Relaxed point defects in V5C2 (C2/c)

Each is one defect in a periodic cell, named by the atoms that it adds and removes. Nearby atoms may have rearranged, and its site needn't be the most stable one. Unless it was free, the lattice is the bulk crystal's, which may come from another functional.

One interstitial N atom (C20NV50), relaxed in r2SCAN with the lattice free:
71
Lattice="-6.3401 2.4673 5.3118 5.6572 7.4193 0.0131 -4.9582 7.4119 -5.3378" pbc="T T T"
V -0.405 12.782 -4.907
V -1.881 10.345 -4.334
V -5.16 7.829 -3.986
V -2.781 7.88 -3.681
V -2.726 12.854 -3.733
C -0.716 8.866 -3.057
V -4.209 10.301 -3.094
V 1.419 12.777 -3.062
C -0.798 13.793 -3.117
V -0.728 7.002 -2.232
C -4.202 8.46 -2.189
V -6.408 9.475 -2.248
C 1.492 10.923 -2.183
V -0.768 11.945 -2.238
C -4.162 13.402 -2.212
V -2.245 4.42 -1.573
V -2.236 9.373 -1.597
V -2.234 14.34 -1.596
V -5.457 11.946 -1.357
V 0.171 4.528 -1.327
V -5.492 7.006 -1.338
V 0.185 9.481 -1.306
V -3.064 6.892 -1.074
V 2.588 9.365 -1.06
V -3.064 11.861 -1.056
V -8.736 9.431 -1.009
C -1.133 5.981 -0.454
C -6.791 8.478 -0.455
C 4.533 8.452 -0.451
C -1.14 10.928 -0.461
C -6.728 13.412 -0.489
V -4.58 4.533 -0.43
V 1.098 6.993 -0.408
V -4.556 9.473 -0.429
V -4.554 14.413 -0.422
N -8.479 11.121 -0.015
V -1.102 2.89 0.424
C 1.132 3.885 0.45
C -4.526 6.382 0.449
V -1.078 7.83 0.425
V -6.698 10.361 0.44
V -1.1 12.789 0.417
C -10.229 8.83 0.458
C 1.139 8.854 0.469
C -4.535 11.331 0.459
V -2.595 5.472 1.07
V -8.244 7.933 1.083
V 3.062 7.922 1.065
V -2.59 10.418 1.068
V -0.166 5.358 1.333
V -5.83 7.836 1.322
V -0.186 10.302 1.315
V -5.82 12.793 1.337
V -3.423 2.99 1.592
V -3.414 7.943 1.568
V -3.408 12.886 1.593
C -1.456 3.904 2.185
V -4.931 5.361 2.227
C -7.132 6.383 2.197
V 0.766 7.837 2.246
C -1.493 8.859 2.191
V -4.889 10.311 2.247
C -4.943 3.497 3.052
V -7.11 4.52 3.059
V -1.421 7.006 3.07
C -4.867 8.448 3.11
V -2.878 4.483 3.676
V -2.934 9.364 3.727
V -0.522 9.457 3.983
V -3.755 6.897 4.224
V -5.301 4.469 4.867
